Relaxed point defects in Sr4Hf3TiO12 (P-1)

Each is one defect in a periodic cell, named by the atoms that it adds and removes. Nearby atoms may have rearranged, and its site needn't be the most stable one. Unless it was free, the lattice is the bulk crystal's, which may come from another functional.

O in place of one Hf atom (Hf11O49Sr16Ti4, charge +1, atomic moments summing to 2.6 μB), loosely relaxed in r2SCAN:
80
Lattice="-11.4273 -0.0041 0.0106 -0.0081 -11.4313 0.0066 5.7049 -5.7126 8.0976" pbc="T T T"
Hf -5.729 -11.408 0.018
Hf -5.708 -5.719 0.019
Hf -2.964 -2.868 0.048
O -0.748 -0.115 0.016
O -1.824 -10.675 0.114
Hf -8.538 -2.936 0.063
O -7.378 -10.204 0.186
O -4.5 -9.75 0.159
O -1.627 -4.414 0.23
O -10.247 -4.027 0.212
O -7.366 -4.561 0.313
O -4.526 -4.024 0.266
O -10.211 -9.659 0.362
Sr -8.884 -11.354 1.908
O -2.784 -8.437 2.045
O -5.557 -6.108 2
O 0.033 -5.993 2.028
O -5.605 -11.664 2.051
Sr -5.794 -8.632 2.115
O -8.633 -8.337 2.053
Sr -8.7 -5.743 2.135
Sr -2.888 -5.731 2.112
Sr -5.825 -2.795 2.141
Sr -0.062 -2.826 2.089
O -8.602 -2.577 2.124
O -2.786 -2.5 2.072
O 0.052 -11.809 2.185
Sr -2.961 -11.421 2.235
Sr -0.099 -8.585 2.151
O -7.27 -10.021 3.829
O -7.222 -4.306 3.788
O -4.274 -4.195 3.754
O -1.514 -10.02 3.919
O -4.308 -9.928 3.94
O 1.42 -9.923 3.948
O -1.507 -4.259 3.855
O 1.418 -4.222 3.913
Hf -5.719 -5.697 4.005
Hf -0.033 -5.704 4.05
Ti -2.888 -14.275 4.054
Ti 2.841 -14.261 4.055
Hf -0.02 -11.452 4.101
Hf -5.768 -11.426 4.076
Ti -2.868 -8.574 4.068
Ti 2.839 -8.589 4.076
O -7.156 -7.221 4.152
O -4.195 -7.174 4.198
O -1.449 -7.216 4.197
O 1.474 -7.148 4.229
O -7.128 -12.965 4.27
O -4.235 -12.846 4.256
O -1.463 -12.931 4.356
O 1.497 -12.89 4.386
Sr 2.902 -11.353 5.943
Sr 2.89 -5.744 5.918
O -5.633 -5.427 5.943
O -2.972 -14.58 6.027
Sr 0.049 -14.341 5.988
Sr -2.829 -11.396 5.986
Sr 0.007 -8.52 6.002
Sr -2.925 -5.683 6.012
O 2.919 -14.619 6.055
Sr -5.671 -14.367 6.056
O -5.828 -11.097 6.088
O -0.027 -11.067 6.132
O -2.85 -8.832 6.059
O 2.899 -8.761 6.053
Sr -5.569 -8.449 6.059
O -0.086 -5.468 6.068
O 1.622 -6.92 7.843
O -1.134 -13.116 7.89
O 1.745 -12.573 7.862
O -4.006 -12.539 7.882
O 4.521 -7.136 7.883
O -3.924 -6.912 7.864
O 4.571 -13.17 7.962
O -1.225 -7.377 7.981
Hf -2.817 -14.22 8.054
Hf 2.801 -14.199 8.066
Hf -5.727 -11.429 8.103

O in place of one Hf atom (Hf11O49Sr16Ti4, charge -1, atomic moments summing to 0.9 μB), loosely relaxed in r2SCAN:
80
Lattice="-11.4273 -0.0041 0.0106 -0.0081 -11.4313 0.0066 5.7049 -5.7126 8.0976" pbc="T T T"
Hf -5.726 -11.398 0.036
Hf -0.015 -11.42 0.021
Hf -8.578 -8.57 0.04
Hf -0.015 -5.7 0.03
Hf -2.849 -2.853 0.01
Hf -8.577 -2.842 0.046
Hf -5.74 -5.758 0.092
O -4.556 -4.086 0.113
O -1.713 -10.229 0.185
O -4.569 -9.712 0.177
O -7.379 -4.541 0.233
O -1.702 -4.543 0.16
O -7.408 -10.239 0.317
O -10.239 -9.742 0.267
O -10.244 -4.05 0.307
O -0.052 -11.693 1.945
O -5.532 -11.716 2.046
O -5.602 -6.162 1.986
O 0.009 -6.085 2.048
O -2.819 -2.617 2.036
Sr -2.779 -11.519 2.146
Sr -5.839 -8.677 2.138
Sr -0.142 -8.675 2.114
O -2.788 -8.34 2.118
O -8.398 -8.165 2.053
Sr -8.744 -5.651 2.098
Sr -2.916 -5.665 2.077
Sr -5.799 -2.821 2.088
O -8.52 -2.544 2.082
Sr -8.952 -11.382 2.268
Sr -0.07 -2.645 2.27
O -7.272 -4.409 3.745
O -4.388 -4.214 3.71
O -7.218 -10.07 3.843
O 1.459 -9.64 3.754
O 1.316 -4.141 3.845
O -4.221 -9.92 3.884
O -1.629 -4.474 3.862
O -1.456 -10.303 4.028
Hf -5.755 -5.663 4.047
Ti -2.866 -14.321 4.13
Ti 2.842 -14.224 4.075
Hf -5.692 -11.444 4.057
Ti -8.563 -8.52 4.07
Ti -2.943 -8.442 4.141
Hf 0.001 -5.693 4.056
O -1.48 -13.194 4.309
O -7.021 -13.005 4.258
O -4.192 -12.855 4.286
O 1.677 -12.871 4.307
O -1.3 -7.399 4.27
O -6.974 -7.3 4.298
O -4.113 -7.064 4.293
O 1.64 -6.966 4.285
O -0.334 -10.941 4.485
Sr 0.157 -14.201 5.949
O -0.281 -10.887 5.87
O 2.887 -14.627 6.02
Sr -2.847 -11.494 6.031
Sr 2.942 -11.396 5.958
O -2.928 -8.858 6.038
O 2.826 -8.845 6.002
Sr 2.983 -5.716 6.046
O -5.742 -5.343 6.029
O -3.03 -14.668 6.055
Sr -5.64 -14.257 6.074
O -5.722 -11.121 6.087
Sr -5.655 -8.576 6.083
Sr 0.203 -8.401 6.067
Sr -2.759 -5.701 6.091
O -0.111 -5.423 6.079
O -1.254 -13.031 7.676
O 1.591 -12.627 7.695
O 4.461 -7.342 7.804
O -4.086 -6.931 7.835
O 1.623 -6.928 7.828
O 4.463 -13.063 7.891
O -4.087 -12.633 7.886
O -1.207 -7.367 7.904
Hf 2.832 -14.287 8.089

O in place of one Hf atom (Hf11O49Sr16Ti4, charge -3, atomic moments summing to 0.9 μB), loosely relaxed in r2SCAN:
80
Lattice="-11.4273 -0.0041 0.0106 -0.0081 -11.4313 0.0066 5.7049 -5.7126 8.0976" pbc="T T T"
Hf -8.576 -8.56 0.019
Hf -2.853 -8.564 0.025
Hf -5.71 -5.723 0.025
Hf -0.003 -5.728 0.021
Hf -8.569 -2.86 0.013
Hf -2.872 -2.844 0.032
O -1.689 -10.266 0.218
O -7.4 -10.242 0.306
O -4.507 -9.771 0.301
O -7.36 -4.513 0.277
O -1.64 -4.485 0.342
O -10.231 -4.053 0.313
O -4.496 -4.067 0.315
O -10.229 -9.789 0.405
O 0.51 -12.128 2.064
O -5.706 -11.737 2.067
Sr -3.021 -11.404 2.143
Sr -5.84 -8.599 2.102
O -2.838 -8.255 2.103
O -8.447 -8.183 2.103
O -5.65 -6.116 2.083
O 0.077 -6.044 2.069
Sr -8.696 -5.661 2.092
Sr -2.999 -5.714 2.106
Sr -5.822 -2.858 2.117
O -8.443 -2.541 2.062
O -2.869 -2.548 2.113
Sr -8.608 -11.377 2.234
O -0.515 -11.27 2.247
Sr -0.155 -8.666 2.229
Sr -0.24 -2.998 2.154
O 1.494 -9.728 3.843
O -1.637 -4.451 3.831
O -7.289 -4.414 3.824
O -4.431 -4.147 3.832
O 1.339 -4.149 3.826
O -7.252 -10.038 3.883
O -1.701 -9.951 3.929
O -4.427 -9.835 3.858
Ti 2.83 -8.536 4.04
Ti -8.585 -14.26 4.052
Ti -2.868 -14.279 4.091
Hf -5.728 -11.423 4.119
Ti -2.88 -8.599 4.09
Hf -5.727 -5.716 4.069
Hf -0.011 -5.718 4.095
O -1.44 -13.219 4.314
O -7.013 -13.024 4.267
O 1.719 -12.886 4.272
O -4.15 -12.745 4.327
O -1.347 -7.267 4.331
O 1.578 -7.015 4.308
O -7.037 -7.259 4.401
O -4.156 -7.029 4.353
Sr 0.191 -14.056 5.932
Sr -2.466 -11.47 5.867
Sr 2.667 -11.338 5.89
Sr 0.048 -8.774 5.861
Sr -5.626 -14.231 6.028
Sr -2.736 -5.736 6.01
Sr 2.937 -5.715 6.038
O -3.034 -14.662 6.091
O 2.852 -14.609 6.06
O -5.878 -11.101 6.122
O -2.961 -8.911 6.068
O 2.798 -8.821 6.094
Sr -5.617 -8.569 6.062
O -5.767 -5.32 6.123
O -0.04 -5.275 6.092
O 0.023 -11.169 6.188
O -4.034 -12.6 7.847
O -1.189 -7.377 7.797
O -4.065 -6.915 7.785
O -1.189 -13.13 7.87
O 1.702 -12.613 7.898
O 1.678 -6.864 7.944
O 4.564 -13.142 7.969
O 4.537 -7.357 7.963
Hf -0.023 -17.131 8.103
Hf -5.697 -5.688 8.062

O in place of one Hf atom (Hf11O49Sr16Ti4, charge -5, atomic moments summing to 0.9 μB), loosely relaxed in r2SCAN:
80
Lattice="-11.4273 -0.0041 0.0106 -0.0081 -11.4313 0.0066 5.7049 -5.7126 8.0976" pbc="T T T"
Hf -2.834 -8.602 0.04
Hf -11.38 -5.708 0.018
Hf -5.625 -5.708 0.03
Hf -8.487 -2.867 0.017
Hf -2.843 -2.859 0.033
O -4.543 -9.705 0.06
O -7.347 -4.563 0.24
O -7.389 -10.268 0.287
O -1.619 -10.229 0.263
O -10.221 -9.736 0.28
O -1.603 -4.499 0.27
O -10.205 -4.022 0.285
O -4.471 -4.064 0.385
O 0.1 -11.818 1.926
Sr -5.909 -8.645 1.9
O -5.599 -11.637 2.042
O -8.438 -8.187 2.043
O 0.175 -6.044 2.038
O -8.424 -2.555 2.047
O -2.933 -8.371 2.102
O -5.678 -6.195 2.057
Sr -8.582 -5.692 2.143
O -2.767 -2.548 2.057
Sr -0.089 -8.628 2.161
Sr -2.857 -5.779 2.159
Sr -5.676 -2.791 2.216
Sr -2.328 -11.546 2.293
Sr -8.887 -11.424 2.27
Sr -0.003 -2.785 2.25
O -4.248 -4.31 3.681
O -7.35 -10.147 3.831
O 1.474 -9.687 3.77
O -7.137 -4.342 3.791
O -1.462 -4.328 3.792
O 1.479 -4.201 3.839
O -1.393 -9.718 3.9
O -4.921 -9.298 3.955
Ti -8.486 -14.25 4.069
Hf -5.607 -11.362 4.068
O -3.635 -10.745 4.096
Ti -2.925 -8.724 4.08
Ti -8.532 -8.621 4.077
Hf -5.629 -5.774 4.058
Hf 0.052 -5.719 4.075
Ti -2.861 -2.888 4.09
O -4.393 -13.124 4.241
O 1.669 -12.96 4.22
O -1.36 -7.159 4.234
O -1.545 -13.071 4.296
O -7.056 -12.942 4.251
O 1.61 -7.032 4.324
O -7.04 -7.251 4.366
O -4.033 -6.978 4.378
Sr 0.07 -8.776 5.746
Sr 0.168 -14.101 5.885
Sr 2.765 -11.425 5.882
O -2.958 -14.705 6.041
O 2.979 -14.578 6.05
Sr -2.401 -11.49 6.031
Sr -2.661 -5.783 6.023
Sr 3.009 -5.742 6.031
Sr -5.665 -14.252 6.064
O -5.844 -11.122 6.09
O -2.894 -8.913 6.057
O 2.814 -8.918 6.053
O -5.748 -5.32 6.06
O -0.055 -5.304 6.064
O 0.118 -11.168 6.186
Sr -5.586 -8.539 6.162
O -1.149 -13.135 7.81
O -4.004 -12.61 7.787
O -1.148 -7.382 7.782
O 4.474 -7.309 7.809
O -4.022 -6.941 7.799
O 1.675 -6.911 7.842
O 1.766 -12.605 7.924
O 4.572 -13.115 8.019
Hf -2.844 -14.295 8.095
Hf -5.653 -5.713 8.102
Hf 0.049 -5.72 8.089

O in place of one Ti atom (Hf12O49Sr16Ti3, charge -2), loosely relaxed in r2SCAN:
80
Lattice="-11.4273 -0.0041 0.0106 -0.0081 -11.4313 0.0066 5.7049 -5.7126 8.0976" pbc="T T T"
Hf -2.877 -8.539 0.029
O -7.365 -10.303 0.094
Hf -11.396 -5.731 0.054
Hf -2.838 -2.913 0.087
O -1.662 -10.206 0.223
O -10.256 -9.772 0.231
O -4.501 -9.807 0.178
O -7.371 -4.496 0.216
O -10.168 -4.097 0.268
O -1.528 -4.495 0.528
O -4.482 -4.149 0.466
O -8.325 -8.341 1.777
O -5.599 -11.768 2.024
O -0.099 -11.751 2.03
Sr -8.6 -5.802 1.974
Sr -2.959 -11.403 2.056
Sr -5.905 -8.677 2.11
Sr -0.164 -8.645 2.084
O -2.863 -8.319 2.099
O -5.893 -6.155 2.053
O 0.306 -6.189 2.072
Sr -3.019 -5.738 2.095
Sr -5.869 -2.842 2.056
Sr -0.096 -2.835 2.053
O -8.523 -2.505 2.069
Sr -8.706 -10.959 2.217
O -2.781 -2.487 2.174
O -4.411 -4.187 3.728
O 1.116 -9.872 3.777
O -1.544 -4.401 3.762
O -7.308 -4.311 3.782
O 1.329 -4.086 3.809
O -7.097 -10.121 3.856
O -1.682 -10.126 3.893
O -4.327 -9.926 3.873
O -8.574 -7.447 3.902
Hf -0.034 -5.664 4.003
Hf -5.727 -5.627 4.036
Ti -8.583 -2.833 3.958
Ti -2.856 -14.232 4.076
Hf -5.733 -11.47 4.061
Hf -0.025 -11.411 4.056
Ti -2.92 -8.629 4.087
O 1.534 -12.771 4.232
O -1.337 -7.279 4.21
O -4.293 -7.112 4.215
O -7.058 -13.032 4.258
O -1.381 -13.05 4.38
O -4.131 -12.832 4.36
O -7.338 -7.032 4.58
O 1.688 -6.868 4.626
O -2.975 -14.788 5.925
Sr 2.917 -11.468 5.934
Sr -6.027 -8.689 5.891
Sr 0.409 -8.593 5.914
O 2.809 -14.486 6.045
Sr 0.158 -14.307 5.997
Sr -2.765 -11.374 6.031
O -2.971 -8.795 6.015
Sr -2.756 -5.833 6.008
O 0.009 -5.446 6.028
Sr -5.631 -14.241 6.079
O -5.84 -11.181 6.124
O -0.004 -11.065 6.09
O -5.807 -5.374 6.058
Sr 2.932 -5.551 6.243
O 2.86 -9.13 6.319
O -1.223 -13.054 7.638
O -4.071 -12.66 7.725
O -1.154 -7.441 7.808
O 1.642 -12.61 7.926
O 4.52 -7.384 7.89
O 1.672 -6.96 7.92
O -4.033 -6.872 7.909
Hf -2.85 -14.297 7.984
O 4.5 -13.076 7.985
Hf -0.034 -11.433 8.101
Hf -2.877 -8.536 8.084
Hf -0.017 -5.772 8.076
Hf -5.697 -5.733 8.102

O in place of one Ti atom (Hf12O49Sr16Ti3, charge -4), loosely relaxed in r2SCAN:
80
Lattice="-11.4273 -0.0041 0.0106 -0.0081 -11.4313 0.0066 5.7049 -5.7126 8.0976" pbc="T T T"
Hf -2.865 -8.579 0.008
Hf -5.712 -5.762 0.012
Hf -8.539 -2.872 0.029
Hf -5.734 -0.007 0.014
Hf -0.06 -0.009 -0.001
O -1.769 -10.321 0.147
Hf -2.871 -2.895 0.058
O -4.565 -9.76 0.238
O -10.2 -4.111 0.224
O -7.431 -10.275 0.284
O -10.3 -9.811 0.259
O -7.379 -4.548 0.282
O -1.61 -4.494 0.422
O -4.508 -4.142 0.406
O -8.645 -8.168 1.831
O -5.559 -11.809 2.03
O -0.106 -11.817 2.032
O -5.681 -6.193 2.015
O 0.108 -6.03 2.02
Sr -3.002 -11.378 2.077
Sr -8.809 -11.343 2.121
Sr -6.156 -8.722 2.109
O -2.823 -8.333 2.075
Sr -8.695 -5.753 2.126
Sr -2.992 -5.751 2.103
Sr -5.806 -2.854 2.104
Sr -0.131 -2.917 2.075
O -8.535 -2.51 2.067
O -2.85 -2.461 2.161
Sr 0.301 -8.504 2.312
O -7.291 -10.358 3.653
O -7.209 -4.222 3.748
O -4.408 -4.18 3.743
O -1.638 -4.372 3.758
O 1.352 -4.156 3.821
O -1.665 -10.141 3.879
O 1.225 -10.079 3.872
O -4.405 -9.855 3.882
Ti -2.87 -8.544 4.031
Hf -5.709 -5.758 4.029
Hf -0.096 -11.478 4.056
Hf -5.744 -11.42 4.061
O -7.535 -6.697 4.09
Hf -0.018 -5.691 4.062
Ti -8.53 -2.868 4.068
Ti -2.896 -2.881 4.061
O -7.092 -13.033 4.329
O 1.484 -12.863 4.253
O -6.493 -7.688 4.272
O -1.375 -7.314 4.253
O -3.995 -6.98 4.255
O -1.421 -13.085 4.402
O -4.196 -12.843 4.367
O 1.326 -7.016 4.361
Sr 2.852 -11.192 5.695
Sr 0.307 -8.579 5.899
O -3.032 -14.768 5.98
O 2.799 -14.654 6.013
Sr -5.654 -14.312 6.014
Sr 0.174 -14.255 6.032
Sr -2.765 -11.409 6.007
Sr -2.743 -5.805 6.044
Sr 2.833 -5.826 6.042
O -5.911 -11.059 6.092
O -0.103 -11.108 6.096
O -2.949 -8.862 6.051
O -5.797 -5.451 6.055
O -0.14 -5.308 6.091
Sr -5.545 -8.616 6.209
O 2.751 -8.906 6.26
O -1.249 -13.107 7.742
O -4.149 -12.67 7.654
O 1.659 -12.642 7.771
O -1.199 -7.392 7.826
O 4.504 -13.139 7.913
O 4.507 -7.417 7.92
O -4.104 -6.952 7.877
O 1.619 -6.922 7.9
Hf -2.916 -14.296 8.03
Hf 5.658 -11.474 8.089

O in place of one Ti atom (Hf12O49Sr16Ti3, charge -1, atomic moments summing to 0.9 μB), loosely relaxed in r2SCAN:
80
Lattice="-11.4273 -0.0041 0.0106 -0.0081 -11.4313 0.0066 5.7049 -5.7126 8.0976" pbc="T T T"
Hf -2.88 -8.53 0.02
Hf -11.412 -5.728 0.04
Hf -11.42 -0.016 0.017
Hf -2.835 -2.901 0.08
O -7.35 -10.257 0.171
O -1.661 -10.2 0.201
O -4.504 -9.795 0.179
O -7.381 -4.494 0.225
O -10.177 -4.089 0.239
O -10.23 -9.782 0.275
O -4.489 -4.128 0.445
O -1.545 -4.49 0.515
O -8.359 -8.153 1.835
O -5.578 -11.787 2.023
O -0.115 -11.758 2.038
Sr -8.621 -5.685 2.04
Sr -0.088 -2.833 2.046
Sr -2.957 -11.391 2.051
Sr -5.886 -8.655 2.103
Sr -0.157 -8.629 2.084
O -2.863 -8.312 2.095
O 0.283 -6.162 2.06
O -5.859 -6.124 2.053
Sr -3.018 -5.732 2.074
Sr -5.857 -2.838 2.063
O -8.523 -2.524 2.078
Sr -8.712 -11.114 2.188
O -2.792 -2.49 2.193
O -7.121 -10.127 3.78
O 1.145 -9.896 3.76
O -1.544 -4.401 3.784
O -7.3 -4.327 3.827
O -4.391 -4.202 3.763
O 1.342 -4.124 3.817
O -1.671 -10.107 3.886
O -4.328 -9.923 3.877
O -8.553 -7.805 4.029
Hf -0.063 -5.651 3.99
Hf -5.701 -5.615 4.027
Ti -8.583 -2.818 4
Ti -2.86 -14.202 4.078
Hf -5.742 -11.445 4.053
Hf -0.034 -11.399 4.062
Ti -2.909 -8.622 4.077
O 1.517 -12.789 4.231
O -1.331 -7.281 4.217
O -4.301 -7.125 4.227
O -7.075 -13.023 4.254
O -1.393 -13.044 4.402
O -4.156 -12.852 4.377
O -7.355 -7.163 4.425
O 1.789 -6.96 4.428
Sr 2.909 -11.404 5.913
Sr 0.37 -8.571 5.929
O -2.973 -14.777 5.982
O 2.797 -14.499 6.03
Sr 0.145 -14.299 6.018
Sr -2.772 -11.365 6.027
O -2.98 -8.784 6.015
Sr -5.908 -8.652 5.95
Sr -2.759 -5.838 6.013
O 0.07 -5.479 6.016
Sr -5.66 -14.244 6.079
O -5.854 -11.143 6.11
O -0.018 -11.047 6.092
O -5.823 -5.428 6.054
Sr 2.933 -5.569 6.188
O 2.845 -9.068 6.304
O -1.234 -13.059 7.681
O -4.096 -12.673 7.702
O -1.164 -7.414 7.807
O 1.639 -12.601 7.903
O 4.529 -7.388 7.903
O -4.037 -6.867 7.923
O 1.686 -6.936 7.912
Hf -2.863 -14.291 7.986
O 4.492 -13.07 7.966
Hf -0.035 -11.425 8.102
Hf -2.87 -8.532 8.088
Hf -0.003 -5.759 8.089

O in place of one Ti atom (Hf12O49Sr16Ti3, charge -3, atomic moments summing to 0.9 μB), loosely relaxed in r2SCAN:
80
Lattice="-11.4273 -0.0041 0.0106 -0.0081 -11.4313 0.0066 5.7049 -5.7126 8.0976" pbc="T T T"
Hf -2.861 -8.566 0.022
Hf -5.724 -5.753 0.014
Hf -8.548 -2.87 0.027
Hf -5.732 -0.022 0.01
Hf -0.055 -0.016 0.003
Hf -2.868 -2.901 0.066
O -1.752 -10.302 0.154
O -10.293 -9.813 0.221
O -4.547 -9.773 0.207
O -10.203 -4.106 0.215
O -7.415 -10.275 0.261
O -7.389 -4.546 0.272
O -1.613 -4.506 0.416
O -4.508 -4.148 0.42
O -8.623 -8.189 1.819
O -5.558 -11.798 2.031
O -0.092 -11.798 2.037
O -5.757 -6.194 2.034
O 0.124 -6.03 2.017
Sr -2.986 -11.386 2.061
Sr -8.798 -11.301 2.129
Sr -6.104 -8.731 2.063
O -2.84 -8.328 2.086
Sr -8.692 -5.762 2.107
Sr -2.981 -5.753 2.092
Sr -0.12 -2.905 2.064
Sr -5.824 -2.85 2.094
O -8.531 -2.517 2.072
O -2.843 -2.474 2.174
Sr 0.276 -8.514 2.261
O -7.264 -10.333 3.678
O -4.41 -4.194 3.744
O -1.609 -4.37 3.756
O -7.234 -4.285 3.777
O 1.347 -4.133 3.832
O -1.669 -10.134 3.88
O 1.224 -10.045 3.869
O -4.392 -9.86 3.882
Ti -2.874 -8.58 4.038
Hf -5.689 -5.69 4.016
Hf -0.023 -5.681 4.048
Ti -8.568 -14.278 4.068
Ti -2.877 -14.282 4.078
Hf -0.078 -11.459 4.062
Hf -5.733 -11.433 4.064
O -6.657 -7.73 4.238
O -1.368 -7.3 4.237
O -7.659 -6.804 4.154
O -7.069 -13.057 4.294
O 1.499 -12.848 4.256
O -4.086 -7.016 4.26
O 1.412 -6.977 4.336
O -1.411 -13.079 4.402
O -4.175 -12.85 4.372
Sr 2.864 -11.207 5.732
Sr 0.348 -8.568 5.889
O -3.024 -14.784 5.961
O 2.806 -14.606 6.014
Sr -5.658 -14.304 6.042
Sr 0.167 -14.27 6.037
Sr -2.764 -11.399 6.032
O -2.955 -8.845 6.036
Sr -2.736 -5.821 6.037
O -5.851 -5.491 6.042
O -5.909 -11.081 6.089
O -0.094 -11.095 6.1
Sr 2.814 -5.733 6.1
O -0.115 -5.344 6.082
Sr -5.576 -8.615 6.198
O 2.774 -8.917 6.269
O -1.243 -13.105 7.728
O -4.14 -12.671 7.666
O 1.653 -12.633 7.813
O -1.194 -7.404 7.828
O 4.513 -13.133 7.934
O -4.1 -6.947 7.87
O 1.628 -6.929 7.913
Hf -2.907 -14.295 8.02
O 4.512 -7.427 7.956
Hf 5.667 -11.465 8.088

O in place of one Ti atom (Hf12O49Sr16Ti3, charge +1, atomic moments summing to 2.6 μB), loosely relaxed in r2SCAN:
80
Lattice="-11.4273 -0.0041 0.0106 -0.0081 -11.4313 0.0066 5.7049 -5.7126 8.0976" pbc="T T T"
Hf -0.005 -11.442 0.025
Hf -2.908 -2.806 0.122
O -1.614 -10.186 0.185
O -4.472 -9.824 0.176
O -7.384 -4.515 0.222
O -1.657 -4.475 0.186
O -10.222 -4.078 0.2
O -4.507 -4.079 0.336
O -10.172 -9.807 0.39
O -7.321 -10.163 0.459
O -5.482 -11.846 2.012
Sr -2.914 -11.336 2.043
O -5.668 -6.086 2.033
O -0.021 -5.941 2.047
Sr -2.941 -5.739 2.038
Sr -0.105 -2.896 2.044
O -0.081 -11.804 2.053
Sr -8.724 -11.408 2.131
Sr -5.715 -8.667 2.082
Sr -0.135 -8.511 2.076
O -2.855 -8.331 2.07
Sr -8.787 -5.493 2.062
Sr -5.882 -2.878 2.057
O -8.552 -2.635 2.085
O -2.833 -2.479 2.139
O -8.2 -7.913 2.256
O -8.18 -8.128 3.62
O -7.187 -10.29 3.735
O 1.186 -9.899 3.722
O -1.657 -4.319 3.789
O -4.391 -4.185 3.816
O -4.274 -9.972 3.861
O -1.524 -10.041 3.857
O -7.326 -4.428 3.852
O 1.285 -4.072 3.876
Ti -2.867 -14.275 4.049
Hf -5.684 -11.507 4.022
Hf -5.677 -5.655 4.001
Ti 2.845 -2.855 4.043
Hf -0.068 -11.513 4.083
Ti -2.889 -8.573 4.077
Hf -0.058 -5.663 4.099
O -7.051 -13.093 4.231
O 1.564 -12.768 4.244
O -7.151 -7.379 4.23
O -4.271 -7.169 4.238
O -1.461 -7.241 4.233
O -1.414 -13.026 4.385
O -4.162 -12.899 4.406
O 1.416 -6.889 4.448
Sr 2.975 -11.487 5.946
Sr 0.221 -8.555 5.92
O 2.827 -14.542 6.004
Sr -5.684 -14.316 6.039
O -2.946 -8.837 6.015
Sr -2.829 -5.822 5.991
Sr 2.938 -5.695 6.005
O -2.972 -14.712 6.079
Sr 0.151 -14.263 6.062
Sr -2.819 -11.415 6.075
O -5.741 -11.195 6.08
O -0.032 -11.109 6.077
Sr -5.735 -8.642 6.055
O -5.783 -5.5 6.051
O -0.281 -5.293 6.105
O 2.937 -9.053 6.204
O 1.613 -6.947 7.724
O -1.239 -13.092 7.835
O 4.497 -13.079 7.906
O 1.642 -12.636 7.855
O -1.219 -7.371 7.875
O 4.475 -7.353 7.918
O -4.065 -6.914 7.916
Hf -2.843 -14.346 7.989
O -4.056 -12.685 8.016
Hf 2.843 -14.28 8.089
Hf -5.718 -11.454 8.104
Hf -0.022 -11.432 8.105
Hf -2.865 -8.556 8.074
Hf -0.035 -5.723 8.097

Sr in place of one O atom (Hf12O47Sr17Ti4, charge +4), loosely relaxed in r2SCAN:
80
Lattice="-11.4273 -0.0041 0.0106 -0.0081 -11.4313 0.0066 5.7049 -5.7126 8.0976" pbc="T T T"
O -4.488 -9.825 0.033
Hf -11.376 -5.745 0.056
Hf -2.841 -2.882 0.14
O -1.629 -10.163 0.177
O -10.143 -4.089 0.209
O -4.424 -4.171 0.407
O -7.313 -10.049 0.45
O -10.112 -9.682 0.452
O -1.5 -4.454 0.459
O -0.043 -11.635 2.05
O -6.112 -6.081 2.022
Sr -8.522 -5.053 2.041
O -5.596 -11.653 2.053
Sr -8.642 -11.468 2.103
Sr -2.938 -11.403 2.089
Sr -0.564 -8.774 2.063
Sr -5.592 -8.639 2.057
O -2.977 -8.488 2.077
Sr -9.259 -7.86 2.125
O 0.434 -6.239 2.053
Sr -2.938 -5.776 2.058
Sr -5.716 -2.783 2.091
Sr -0.059 -2.804 2.059
O -8.514 -2.627 2.069
O -2.836 -2.461 2.111
O 1.469 -9.773 3.692
O -4.3 -4.294 3.681
O -1.449 -4.311 3.674
O -7.238 -9.939 3.794
O 1.427 -4.185 3.909
Ti -2.849 -2.906 3.931
O -4.298 -9.965 3.983
O -1.551 -10.026 3.973
Hf -5.769 -5.714 4.022
Hf 0.027 -5.748 4.032
O -7.191 -4.206 3.951
Ti 2.845 -14.206 4.078
Hf -5.715 -11.447 4.087
Hf -0.02 -11.422 4.074
Ti -2.947 -8.6 4.071
O -4.307 -7.178 4.122
O -1.456 -7.223 4.067
O -7.18 -12.873 4.221
O 1.507 -12.809 4.183
O -4.261 -12.924 4.295
O -1.42 -12.938 4.303
O -7.25 -7.285 4.332
O 1.546 -7.207 4.414
Ti 2.928 -8.729 4.541
O -2.915 -14.891 5.823
Sr 0.118 -14.314 5.913
Sr -2.835 -5.929 5.85
O 2.831 -14.407 6.017
Sr -5.787 -14.278 5.977
Sr -2.825 -11.357 6.006
O -2.933 -8.67 6
O -0.169 -5.45 6.033
O -5.798 -11.179 6.126
O 0.164 -11.101 6.071
Sr -5.62 -8.571 6.119
Sr -0.058 -8.553 6.076
Sr 2.893 -5.657 6.073
O -5.699 -5.409 6.056
Sr 2.894 -11.639 6.158
O 2.93 -9.152 6.239
Hf -2.797 -14.423 7.634
O -1.301 -13.074 7.697
O -3.999 -12.751 7.874
O -1.274 -7.267 7.911
O 4.476 -7.305 7.901
O 1.58 -7.012 7.855
O -4.076 -6.862 7.916
O 4.428 -13.021 8.018
Hf -5.712 -17.105 8.113
Hf -0.028 -17.132 8.096
Hf 2.789 -14.294 8.074
O 1.566 -12.679 8.05
Hf -0.045 -11.428 8.1
O -1.597 -10.094 8.105
Hf -2.872 -8.475 8.066
